Relaxed structures: Fe3Tc on amorphous Al2O3

The learned potential PET-MAD made the oxide and the electrode by melting and quenching. DFT then relaxed the atoms toward forces of 0.1 eV/Å.

A periodic stack of oxide and electrode (Al58Fe74O87Tc24), relaxed in r2SCAN:
243
Lattice="10.5 0 0 0 10.5 0 0 0 26.1377" pbc="T T T"
O 8.887 2.212 0.062
O 0.689 6.653 0.107
Al 1.508 2.837 0.191
O 8.938 5.64 0.156
Al 4.61 1.158 0.326
O 3.267 2.32 0.344
O 6.278 6.461 0.434
Al 8.255 9.908 0.512
O 0.177 3.916 0.738
O 8.716 8.134 0.687
O 1.947 9.452 0.929
Al 4.824 5.56 0.962
O 0.972 1.365 1.236
O 3.176 6.024 1.217
Al 10.269 5.482 1.393
Al 7.205 7.575 1.378
O 6.612 9.159 1.425
O 5.466 1.149 1.85
Al 8.756 2.105 1.813
O 8.25 0.419 1.964
O 7.417 3.219 2.268
O 5.418 4.818 2.403
O 0.763 6.2 2.658
Al 1.964 9.314 2.661
Al 6.539 10.384 2.657
Al 2.494 6.35 2.811
Al 7.271 4.95 2.892
O 9.059 5.247 2.926
Al 0.845 1.126 2.97
Al 5.993 2.403 2.974
O 7.088 6.844 2.968
O 9.937 2.304 3.085
O 0.239 9.847 3.1
O 2.718 7.959 3.323
O 2.492 0.314 3.42
O 2.854 4.934 3.787
O 5.669 9.262 3.921
O 6.815 1.145 3.958
O 4.684 2.882 3.997
Al 10.223 5.983 4.039
Al 4.66 4.709 4.097
Al 6.111 7.555 4.229
O 6.66 4.538 4.498
O 4.785 6.482 4.588
Al 10.201 9.278 4.643
Al 10.271 2.943 4.677
O 1.067 1.775 4.766
O 10.341 7.504 4.949
O 0.387 4.589 4.964
Al 2.207 0.504 5.197
O 8.719 9.969 5.26
Al 7.611 1.05 5.517
Al 2.178 4.741 5.479
Al 5 9.861 5.468
O 3.929 0.811 5.641
O 8.752 2.591 5.572
Al 4.58 2.52 5.736
O 1.209 9.55 5.66
Al 7.369 3.784 5.86
O 3.871 4.189 5.894
O 6.743 7.7 5.856
O 2.348 6.479 5.956
Al 4.062 6.982 6.139
O 6.32 2.411 6.196
Al 1.175 7.779 6.312
O 4.004 8.713 6.303
O 6.496 10.321 6.286
Al 7.825 9.005 6.523
O 7.612 5.113 6.919
O 8.656 7.601 7.293
O 5.026 6.198 7.404
Al 6.855 6.651 7.407
Tc 9.789 2.206 7.646
Tc 3.384 1.246 7.838
Fe 4.104 4.338 7.935
Fe 1.083 10.091 7.924
Fe 6.629 0.088 8.247
Fe 5.635 2.444 8.22
Tc 1.573 2.743 8.209
Tc 0.206 5.379 8.337
Fe 10.3 8.073 8.296
Fe 8.302 4.173 8.387
Fe 9.046 0.013 8.522
Tc 3.513 9.294 8.564
Fe 1.968 7.404 8.851
Tc 8.017 8.267 9.2
Fe 7.717 2.02 9.344
Tc 4.284 6.454 9.503
Tc 5.661 8.606 9.472
Fe 0.281 1.116 9.684
Fe 10.051 3.403 9.707
Fe 2.147 4.85 9.659
Fe 3.822 2.848 9.798
Tc 6.079 4.375 9.809
Fe 8.612 5.9 9.911
Fe 5.029 0.569 9.998
Fe 2.667 0.71 10.202
Fe 0.084 7.32 10.476
Fe 1.551 9.193 10.586
Fe 9.7 9.648 10.684
Fe 7.258 10.322 10.739
Tc 6.366 6.606 10.899
Fe 1.547 2.886 10.966
Fe 8.179 3.846 11.036
Fe 0.159 5.098 11.173
Fe 6.113 2.367 11.307
Fe 2.454 6.733 11.311
Fe 3.838 8.767 11.263
Tc 8.845 1.429 11.446
Tc 4.175 4.68 11.512
Fe 8.555 7.755 11.671
Fe 0.667 0.852 12.027
Fe 3.427 2.3 12.214
Fe 6.133 8.863 12.224
Fe 4.933 0.428 12.444
Fe 10.12 3.188 12.435
Fe 8.711 5.573 12.536
Fe 1.963 4.552 12.632
Fe 6.44 4.678 12.564
Fe 2.627 10.425 12.632
Tc 4.53 6.804 12.883
Tc 0.617 6.799 12.972
Tc 0.228 9.166 13.012
Fe 8.409 9.569 13.008
Fe 7.044 0.86 13.291
Fe 7.966 3.067 13.467
Fe 2.555 8.215 13.492
Fe 6.864 6.986 13.612
Fe 5.446 2.699 13.71
Fe 9.59 1.073 13.902
Tc 1.232 2.326 13.997
Fe 10.345 4.793 14.066
Fe 9.104 7.427 14.322
Fe 4.322 9.443 14.275
Fe 3.205 3.692 14.41
Fe 3.512 1.32 14.453
Fe 5.172 4.915 14.499
Tc 2.482 6.058 14.681
Fe 7.877 5.127 14.849
Fe 6.975 9.169 14.799
Fe 1.672 10.282 14.95
Fe 5.62 0.791 15.251
Fe 0.828 7.943 15.397
Tc 5.03 7.208 15.452
Fe 9.614 9.567 15.537
Fe 9.311 3.23 15.566
Tc 7.987 0.879 15.83
Fe 6.833 3.102 15.883
Fe 1.295 4.08 15.874
Fe 0 1.302 16.246
Tc 9.98 5.852 16.164
Tc 4.409 2.979 16.336
Tc 7.719 7.329 16.343
Fe 3.008 8.318 16.304
Fe 2.169 1.959 16.479
Fe 6.231 5.326 16.533
Tc 5.507 9.23 16.744
Fe 3.638 0.25 16.763
Fe 3.886 5.383 16.819
Fe 1.76 6.285 17.125
Fe 1.258 9.838 17.285
Fe 5.819 1.358 17.508
Fe 9.96 8.087 17.514
Tc 7.721 9.546 17.491
Fe 8.331 4.723 17.594
Fe 10.407 3.254 17.779
Fe 8.202 2.305 17.851
Fe 2.314 3.914 17.98
Fe 9.723 0.361 18.268
Fe 1.396 1.496 18.621
Al 6.231 5.583 18.903
O 1.618 5.665 18.941
O 6.314 1.998 19.244
O 9.544 7.218 19.169
O 6.491 7.29 19.444
O 7.66 4.772 19.562
O 7.942 9.62 19.645
Al 3.251 5.359 19.8
Al 6.574 0.248 19.903
Al 0.329 6.311 19.942
O 4.994 4.722 19.959
Al 8.142 7.853 20.024
Al 9.105 3.889 20.06
O 3.646 7.005 20.373
O 5.109 9.684 20.448
Al 5.512 3.048 20.481
Al 5.141 7.892 20.465
O 4.145 1.979 20.997
O 8.906 2.481 20.967
O 10.155 5.002 20.981
O 0.995 7.395 21.115
O 2.351 4.947 21.32
O 6.657 1.026 21.455
Al 4.362 0.253 21.647
O 8.62 7.5 21.681
Al 2.527 6.694 21.948
O 5.947 7.245 21.886
O 2.598 0.44 22.065
O 5.872 3.711 22.119
Al 8.138 1.59 22.183
Al 2.787 2.257 22.165
O 1.179 2.858 22.341
Al 0.794 4.622 22.357
Al 5.648 5.475 22.396
Al 10.285 7.429 22.532
O 3.119 8.339 22.681
O 0.226 9.137 22.886
O 4.042 5.949 23.009
Al 1.907 9.608 22.99
O 9.545 0.962 23.106
Al 7.375 7.653 23.101
O 1.058 6.195 23.211
O 5.071 0.401 23.262
Al 5.554 2.202 23.257
O 7.652 9.475 23.371
O 3.803 2.813 23.472
O 7.301 2.142 23.6
Al 0.079 2.276 23.602
O 6.902 5.893 23.628
Al 4.285 7.501 23.765
Al 9.341 9.827 23.801
O 9.98 3.887 23.942
O 9.152 7.513 24.051
O 5.788 8.188 24.267
Al 6.078 9.92 24.407
O 1.991 9.924 24.691
O 1 1.769 24.974
Al 3.863 3.402 25.142
Al 6.606 5.328 25.228
O 3.254 7.44 25.218
Al 7.276 2.107 25.344
O 5.427 2.202 25.254
O 2.3 4.311 25.367
O 7.448 3.891 25.468
O 4.894 4.792 25.523
O 7.145 0.287 25.556
Al 9.246 3.952 25.583
O 9.787 10.02 25.551
Al 2.241 6.035 25.743
Al 9.622 7.166 25.661
Al 3.075 9.104 25.792
O 4.53 10.048 25.784
Al 0.911 0.208 25.96

A periodic stack of oxide and electrode (Al58Fe74O87Tc24), relaxed in r2SCAN:
243
Lattice="10.5 0 0 0 10.5 0 0 0 26.4738" pbc="T T T"
O 10.033 0.683 0.133
O 7.301 2.277 0.292
O 6.899 7.391 0.391
O 2.523 1.464 0.582
O 2.315 9.569 0.627
Al 2.211 7.669 0.755
Al 8.37 0.979 0.883
O 4.099 7.704 0.921
Al 0.467 9.762 0.93
O 5.209 3.411 1.012
Al 6.961 4.019 1.069
O 0.282 2.968 1.229
Al 1.412 4.472 1.238
O 2.242 6.102 1.624
O 0.6 8.095 1.636
O 10.323 5.227 1.837
Al 2.635 0.355 2.018
O 6.582 5.484 2.141
Al 7.14 7.133 2.138
Al 4.154 3.145 2.38
Al 9.673 3.674 2.376
O 2.613 3.912 2.448
O 0.915 0.225 2.518
O 8.661 0.58 2.52
O 7.943 3.552 2.451
Al 10.456 6.794 2.595
Al 4.325 7.976 2.631
O 8.726 7.239 2.903
O 6.047 8.369 2.873
O 3.818 1.459 2.951
O 3.339 9.308 3.285
Al 2.587 5.463 3.363
Al 10.071 0.925 3.459
O 5.116 3.89 3.735
Al 6.934 4.504 3.74
O 3.982 6.569 3.7
O 10.065 2.699 3.794
O 1.135 6.36 3.892
Al 4.381 1.057 4.549
O 8.955 5.105 4.467
Al 6.294 9.215 4.457
O 6.709 6.155 4.633
O 6.038 0.434 4.651
Al 8.398 6.806 4.696
O 2.582 4.175 4.903
O 7.374 3.194 5.043
O 9.966 0.236 5.103
Al 9.126 3.503 5.12
Al 5.11 6.647 5.123
O 7.761 8.598 5.052
Al 3.212 9.02 5.12
Al 4.264 3.918 5.334
O 4.922 8.41 5.314
O 9.899 7.575 5.385
O 3.238 0.223 5.583
Al 0.924 6.779 5.572
Al 9.295 9.196 5.625
Al 6.629 1.795 5.808
O 4.844 2.305 5.771
O 2.141 7.966 5.993
Al 1.381 3.651 6.135
O 4.601 5.395 6.188
O 10.245 2.819 6.306
O 0.789 5.281 6.436
O 7.912 1.216 6.794
Al 9.709 1.062 6.868
O 2.404 2.582 7.08
Al 3.282 1.005 7.269
O 9.346 9.643 7.283
Fe 4.04 5.854 8
Fe 1.981 7.963 8.123
Tc 0.316 5.223 8.417
Fe 1.137 1.606 8.604
Tc 8.222 8.514 8.636
Fe 7.366 0.738 8.743
Tc 8.336 6.057 8.741
Fe 0.226 9.816 8.697
Fe 5.137 2.176 8.771
Fe 6.06 4.526 8.762
Fe 4.973 10.214 8.78
Fe 8.947 3.589 8.907
Tc 2.956 3.694 9.012
Tc 6.112 7.161 9.097
Fe 2.593 10.092 9.086
Fe 10.294 7.453 9.524
Tc 3.93 7.987 9.705
Fe 9.536 1.374 9.838
Tc 2 5.982 9.882
Fe 7.093 2.706 10.041
Fe 3.275 1.591 10.285
Tc 0.879 3.477 10.296
Fe 4.473 5.505 10.316
Fe 6.69 9.346 10.411
Fe 9.755 5.353 10.738
Fe 1.5 8.5 10.748
Fe 1.132 0.6 10.828
Fe 5.592 0.927 10.899
Fe 8.156 7.318 10.943
Fe 9.639 9.574 10.921
Tc 7.037 5.12 11.014
Fe 4.916 3.277 11.092
Fe 7.857 0.872 11.535
Fe 8.976 3.159 11.464
Fe 5.65 7.482 11.584
Tc 3.701 9.735 11.558
Fe 2.85 4.128 11.916
Fe 3.115 6.85 11.915
Fe 1.057 5.594 12.268
Fe 10.098 7.488 12.329
Fe 7.95 9.085 12.54
Fe 2.51 1.677 12.687
Fe 6.778 3.01 12.669
Fe 5.084 5.497 12.716
Fe 9.931 1.02 12.803
Fe 1.34 9.821 12.799
Fe 0.387 3.224 12.853
Fe 8.867 5.236 12.937
Fe 4.888 1.307 13.122
Tc 5.686 9.51 13.16
Fe 6.991 7.076 13.605
Fe 4.415 3.557 13.716
Fe 4.254 7.606 13.765
Tc 1.597 7.67 13.817
Tc 7.364 0.719 14.032
Fe 9.798 9.397 13.952
Fe 8.706 2.956 14.144
Fe 3.268 9.873 14.244
Fe 6.971 4.799 14.342
Fe 2.911 5.623 14.444
Fe 2.034 3.402 14.514
Fe 0.323 5.208 14.455
Fe 1.237 1.003 14.759
Fe 9.362 7.112 14.785
Fe 3.586 1.662 15.078
Fe 6.055 2.471 15.148
Fe 7.673 8.994 15.096
Fe 5.094 5.869 15.447
Fe 5.303 0.052 15.471
Fe 9.34 0.633 15.48
Fe 5.588 8.245 15.587
Fe 1.018 9.332 15.584
Tc 10.474 2.834 15.88
Fe 8.989 4.856 15.977
Fe 3.863 3.826 16.139
Fe 3.257 8.014 16.053
Fe 7.383 6.65 16.195
Fe 1.031 6.918 16.18
Fe 6.559 4.157 16.609
Fe 1.473 4.65 16.656
Fe 9.438 8.93 16.724
Fe 2.858 10.464 16.73
Tc 7.304 0.367 16.903
Fe 2.22 2.322 17.087
Tc 8.201 2.57 17.155
Fe 3.238 5.964 17.259
Tc 0.202 0.805 17.441
Tc 4.954 1.785 17.371
Tc 5.1 9.48 17.645
Tc 9.557 6.632 17.716
Fe 5.362 6.905 17.845
Tc 7.337 8.459 17.854
Fe 0.998 8.714 17.939
Tc 10.167 3.901 18.138
Tc 5.011 4.564 18.137
Tc 7.842 5.125 18.416
Fe 3.146 8.023 18.56
Fe 1.274 6.183 18.694
Al 3.367 0.367 19.239
O 4.787 1.633 19.547
O 7.7 0.772 19.683
O 2.266 9.495 19.715
O 7.603 8.633 19.825
O 10.192 0.655 19.879
Al 8.986 2.086 19.876
O 10.274 3.392 20.146
O 4.949 4.12 20.107
O 4.907 9.78 20.119
Al 8.802 9.874 20.144
O 2.393 1.652 20.209
Al 6.066 0.657 20.284
Al 7.649 6.937 20.336
Al 3.839 2.794 20.498
Al 0.895 10.06 20.592
O 10.222 8.748 20.732
Al 1.266 2.883 20.823
O 5.79 6.929 20.792
O 7.532 4.989 20.87
O 2.522 4.115 20.998
Al 5.779 5.221 21.11
Al 4.888 8.383 21.185
O 8.572 2.349 21.708
O 6.246 1.215 21.917
O 8.484 9.992 21.925
O 8.225 7.265 22.025
Al 8.485 4.073 22.075
O 3.426 8.377 22.246
O 4.095 2.641 22.281
O 1.244 10.293 22.331
Al 9.463 8.508 22.367
O 0.936 2.518 22.533
Al 3.437 4.25 22.512
O 5.802 8.845 22.644
O 4.981 5.111 22.697
Al 7.917 0.953 22.759
O 9.845 4.739 22.991
Al 1.926 8.82 23.057
Al 5.252 1.721 23.324
O 0.442 7.892 23.285
Al 7.115 7.887 23.264
Al 0.616 1.042 23.426
Al 0.72 3.889 23.61
O 7.514 4.142 23.598
O 2.278 4.774 23.711
Al 4.352 9.231 23.69
O 9.463 0.688 23.905
O 4.175 0.475 23.952
O 6.772 0.883 24.225
O 8.436 8.629 24.182
Al 5.907 4.815 24.253
O 6.679 6.553 24.359
O 2.74 9.164 24.565
O 5.282 3.109 24.651
Al 8.94 4.42 24.719
O 1.59 1.208 24.847
O 10.315 3.302 25.031
Al 0.246 7.4 24.986
O 5.379 8.764 25.123
O 9.502 6.175 25.233
Al 9.154 10.001 25.219
Al 2.793 5.343 25.349
O 4.531 5.764 25.39
Al 6.225 10.279 25.503
Al 3.021 0.304 25.588
O 1.802 6.823 25.641
Al 7.865 6.567 25.678
O 10.414 8.898 25.827
O 7.611 4.806 26.057
Al 5.226 7.288 26.083
Al 5.588 2.273 26.19
O 2.063 4.008 26.163
Al 0.975 2.216 26.258
O 4.934 0.65 26.359
O 7.747 10.117 26.362

A periodic stack of oxide and electrode (Al58Fe74O87Tc24), relaxed in r2SCAN:
243
Lattice="10.5 0 0 0 10.5 0 0 0 26.8767" pbc="T T T"
O 8.412 1.699 0.263
O 5.991 7.615 0.254
Al 6.904 9.106 0.306
O 6.102 0.276 0.377
O 0.447 10.374 0.431
Al 6.71 6.11 0.677
Al 9.599 7.274 0.819
Al 9.899 1.129 1.018
Al 3.635 6.231 1.328
Al 1.874 9.098 1.361
Al 2.426 1.723 1.482
O 5.259 5.35 1.469
Al 7.248 1.011 1.715
O 8.199 6.519 1.675
O 0.563 7.827 1.689
O 0.68 2.081 1.947
O 6.365 2.521 1.999
O 3.308 3.068 2.007
O 7.291 9.642 2.014
O 3.313 7.924 2.07
O 2.475 0.094 2.241
O 2.349 5.495 2.348
O 8.963 1.011 2.527
Al 5.66 3.971 2.642
Al 1.143 6.644 2.914
O 10.135 5.778 3.34
Al 2.722 3.972 3.36
Al 8.323 6.158 3.393
Al 10.216 1.671 3.497
O 7.085 4.778 3.586
Al 7.06 9.2 3.667
O 4.387 4.481 3.838
Al 3.661 8.211 3.829
Al 2.388 0.535 3.95
O 5.513 8.366 4.046
O 1.756 7.755 4.134
O 8.08 7.776 4.131
O 0.653 0.378 4.334
O 2.725 2.209 4.391
O 7.23 0.205 4.506
O 9.828 2.965 4.567
O 3.458 9.856 4.641
O 1.615 4.639 4.685
Al 10.301 4.669 4.739
O 5.479 2.494 5.241
O 3.878 6.98 5.2
Al 4.36 5.322 5.331
O 8.669 5.656 5.332
Al 7.2 4.548 5.368
Al 6.75 1.387 5.644
Al 5.507 7.666 5.696
Al 3.851 2.447 5.757
Al 1.303 7.779 5.819
O 10.087 8.418 5.787
O 5.963 5.763 5.931
Al 8.574 7.475 5.868
Al 0.172 10.119 5.883
O 7.739 2.985 6.119
O 3.528 4.155 6.365
Al 3.425 9.969 6.441
O 9.776 0.945 6.543
Al 9.502 2.734 6.501
O 10.448 4.304 6.533
O 7.044 8.109 6.541
O 1.739 9.392 6.472
Al 1.755 4.684 6.559
O 1.549 6.43 6.836
O 3.467 1.143 6.854
O 4.686 8.834 6.924
O 6.535 0.43 7.111
Al 6.293 9.278 7.779
Tc 6.885 3.587 8.25
Fe 10.499 1.21 8.339
Fe 9.828 5.298 8.301
Fe 6.15 6.013 8.263
Fe 3.932 4.268 8.463
Fe 1.313 3.279 8.658
Fe 10.448 7.748 8.698
Fe 6.934 1.123 8.828
Fe 2.862 1.469 8.773
Fe 3.287 8.194 8.766
Fe 9.063 9.785 8.807
Fe 1.652 5.811 8.981
Fe 8.152 7.397 9.018
Fe 9.262 2.985 9.183
Tc 1.172 9.986 9.467
Fe 4.868 2.415 9.735
Fe 8.157 5.136 9.885
Fe 5.442 7.76 9.957
Fe 3.625 6.278 10.133
Fe 7.089 9.404 10.14
Tc 5.636 4.886 10.323
Fe 1.593 7.82 10.408
Tc 3.683 10.038 10.38
Fe 8.721 0.922 10.534
Fe 7.076 2.892 10.54
Fe 0.455 4.359 10.483
Fe 0.849 1.818 10.606
Fe 3.021 3.861 10.641
Fe 9.905 6.466 10.907
Tc 9.7 9.04 11.105
Tc 5.869 0.683 11.203
Fe 7.29 7.141 11.318
Tc 3.325 1.64 11.747
Tc 9.223 3.458 11.697
Fe 1.916 5.711 11.771
Fe 1.49 10.04 11.907
Fe 3.254 7.952 12.05
Fe 5.558 8.779 12.229
Fe 5.253 3.266 12.374
Fe 4.74 6.046 12.405
Tc 7.341 4.84 12.53
Fe 9.942 1.123 12.631
Fe 1.105 3.027 12.625
Tc 7.596 1.917 12.668
Fe 0.821 7.66 12.699
Fe 7.781 9.652 12.717
Fe 9.001 7.343 13.048
Fe 3.807 10.153 13.086
Fe 3.188 4.16 13.247
Fe 0.018 5.338 13.486
Fe 5.674 0.857 13.637
Fe 6.626 7.188 13.684
Fe 1.905 1.055 13.92
Tc 10.223 9.729 13.958
Fe 9.11 3.286 14.22
Tc 2.527 6.357 14.233
Fe 2.135 8.92 14.188
Fe 4.394 7.901 14.434
Fe 3.991 2.377 14.524
Fe 6.653 3.042 14.66
Fe 5.226 5.095 14.731
Fe 8.248 5.705 14.712
Fe 8.044 0.611 14.784
Fe 1.348 3.683 14.878
Fe 8.3 8.416 15.031
Fe 6.178 9.383 14.961
Fe 0.189 7.685 15.167
Tc 10.486 1.602 15.365
Tc 3.711 10.31 15.591
Fe 5.784 1.102 16.012
Fe 3.159 4.428 16.135
Fe 9.815 4.355 16.135
Fe 1.167 10.109 16.094
Fe 1.2 5.92 16.247
Fe 6.417 6.874 16.151
Fe 4.017 6.629 16.423
Fe 8.364 2.173 16.531
Fe 7.293 4.47 16.492
Fe 2.345 8.136 16.546
Tc 2.506 1.846 16.559
Fe 5.025 3.141 16.614
Fe 9.312 9.998 16.614
Tc 9.1 6.733 16.91
Tc 4.944 8.922 17.178
Fe 1.154 3.68 17.544
Tc 7.501 8.648 17.498
Tc 0.184 1.305 17.818
Tc 5.136 5.206 17.838
Tc 7.028 0.538 17.855
Fe 0.295 8.413 17.879
Fe 4.483 1.182 18.119
Fe 2.65 10.064 18.135
Fe 9.171 3.517 18.267
Tc 2.54 5.983 18.299
Tc 6.703 2.948 18.401
Fe 7.41 5.86 18.421
Tc 0.013 5.601 18.546
Fe 3.404 3.41 18.605
Al 8.479 9.633 19.733
O 9.597 0.615 19.836
O 10.349 8.781 19.869
Al 8.236 1.81 20.185
O 2.5 9.838 20.168
O 6.824 5.865 20.27
O 3 6.52 20.261
O 1.306 1.627 20.441
Al 0.631 10.335 20.445
O 4.784 1.135 20.536
O 9.651 5.863 20.484
O 5.158 8.604 20.498
Al 3 1.136 20.593
O 6.872 3.199 20.585
Al 3.329 8.253 20.617
O 3.68 3.544 20.678
Al 8.127 4.646 20.735
O 7.384 0.303 20.765
O 9.296 3.155 20.826
Al 6.497 7.448 20.897
Al 9.687 7.57 20.919
O 8.072 8.283 20.994
Al 5.757 10.243 21.039
Al 5.247 2.81 21.101
Al 0.479 2.936 21.289
Al 2.877 5.04 21.328
O 1.147 4.56 21.622
O 0.6 10.007 22.179
O 2.972 8.109 22.324
O 2.929 1.142 22.404
Al 10.278 5.544 22.423
O 0.113 7.299 22.382
O 8.397 5.214 22.456
O 6.019 7.142 22.595
O 5.372 10.153 22.732
O 5.512 2.451 22.804
O 3.713 5.417 22.784
O 0.409 2.333 22.953
Al 4.205 7.029 23.093
Al 1.368 0.746 23.23
Al 1.228 8.474 23.279
Al 4.392 1.128 23.396
Al 7.145 6.024 23.449
O 0.021 5.059 24.139
O 2.038 9.858 24.185
Al 5.332 3.476 24.266
O 6.113 4.96 24.253
Al 5.557 9.371 24.32
O 3.758 2.68 24.456
Al 0.157 3.179 24.522
O 1.801 7.14 24.53
O 8.301 6.733 24.621
O 4.482 7.958 24.599
O 10.261 9.05 24.715
O 4.707 0.289 24.945
O 1.058 1.454 25.095
Al 8.671 8.444 25.106
O 7.105 9.249 25.075
O 9.047 3.438 25.219
Al 9.043 5.281 25.449
Al 1.325 5.715 25.537
Al 2.482 2.468 25.565
Al 3.059 7.769 25.614
O 6.056 2.635 25.728
O 1.495 3.896 25.655
Al 1.024 9.994 25.651
Al 5.039 1.268 26.347
Al 7.676 3.079 26.32
O 10.281 6.086 26.51
O 7.639 4.859 26.642
O 2.902 6.267 26.584
O 2.354 9.035 26.565
O 3.285 1.56 26.822
O 8.665 8.492 26.873
